Relaxed structures: Cmc21 Al4CO4(010) on P63/mmc MoS2(0001)

1 cell of Al4CO4(010) on 6 of MoS2(0001), with [100] along [1-100]; the film is strained by +5.0% and −4.1% in the plane and −0.3% along its normal. The learned potential PET-MAD placed the film on the substrate, for up to three pairs of terminations. DFT then relaxed up to 6 Å on each side of the interface, with the rest of the substrate held and the rest of the film rigid, and the same atoms of each slab alone.

The strained slab of Cmc21 Al4CO4(010) alone (40 Al, 10 C and 40 O atoms), relaxed in r2SCAN+rVV10:
90
Lattice="0 5.4989 0 -9.5243 0 0 0 0 34.56" pbc="T T F"
O -3.324 0.059 6.621
C -1.206 2.893 7.085
Al -2.304 1.427 7.364
Al -2.268 4.349 7.495
Al -4.568 0.145 8.018
O -1.357 0.183 8.288
O -3.886 1.705 8.295
Al -9.37 2.84 8.314
O -3.69 4.328 8.705
O -6.136 0.092 8.907
O -8.583 1.514 9.22
O -8.569 4.181 9.182
Al -4.129 2.883 9.521
Al -0.165 0.091 9.562
Al -6.937 1.358 9.991
Al -6.926 4.304 9.978
C -5.821 2.827 10.448
O -2.666 2.732 10.538
O -7.444 0.069 11.204
C -0.95 0.009 11.353
Al -2.115 1.469 11.691
Al -2.109 4.037 11.667
Al -4.876 2.769 12.166
Al -8.851 0.01 12.45
O -3.756 1.358 12.468
O -3.736 4.157 12.486
O -1.275 2.762 12.585
O -6.035 2.76 13.463
Al -4.088 0.013 13.594
O -8.518 1.357 13.575
O -8.496 4.155 13.559
Al -0.096 2.763 13.881
Al -6.885 1.483 14.38
Al -6.867 4.045 14.377
C -5.719 0.018 14.668
O -2.634 0.022 14.691
O -7.399 2.771 15.589
C -0.958 2.768 15.613
Al -2.106 1.297 15.905
Al -2.123 4.234 15.902
Al -4.859 0.015 16.399
O -3.736 1.408 16.722
Al -8.851 2.76 16.686
O -3.756 4.107 16.704
O -1.275 0.012 16.821
O -6.035 0.011 17.699
O -8.496 1.406 17.795
Al -4.088 2.763 17.83
O -8.518 4.106 17.811
Al -0.096 0.013 18.117
Al -6.867 1.295 18.613
Al -6.885 4.232 18.616
C -5.719 2.767 18.904
O -2.634 2.771 18.927
O -7.399 0.021 19.826
C -0.958 0.019 19.849
Al -2.123 1.484 20.138
Al -2.106 4.046 20.141
Al -4.859 2.765 20.635
Al -8.851 0.01 20.922
O -3.756 1.358 20.94
O -3.736 4.157 20.958
O -1.275 2.762 21.057
O -6.035 2.76 21.935
O -8.518 1.357 22.047
O -8.496 4.155 22.031
Al -4.088 0.013 22.066
Al -0.096 2.763 22.353
Al -6.875 1.474 22.835
Al -6.865 4.05 22.834
C -5.711 0.015 23.161
O -2.68 0.017 23.316
O -7.413 2.767 23.98
C -1.053 2.765 24.069
Al -2.167 1.295 24.528
Al -2.166 4.235 24.526
Al -4.932 0.012 24.951
Al -8.886 2.76 24.996
O -3.817 1.43 25.312
O -3.818 4.091 25.308
O -1.375 0.013 25.604
O -8.532 1.438 26.019
O -8.547 4.057 26.057
O -6.103 0.006 26.245
Al -4.593 2.761 26.213
Al -9.341 0.009 26.517
Al -7.034 1.3 27.102
Al -7.035 4.219 27.116
C -5.953 2.758 27.441
O -8.067 0.018 27.935
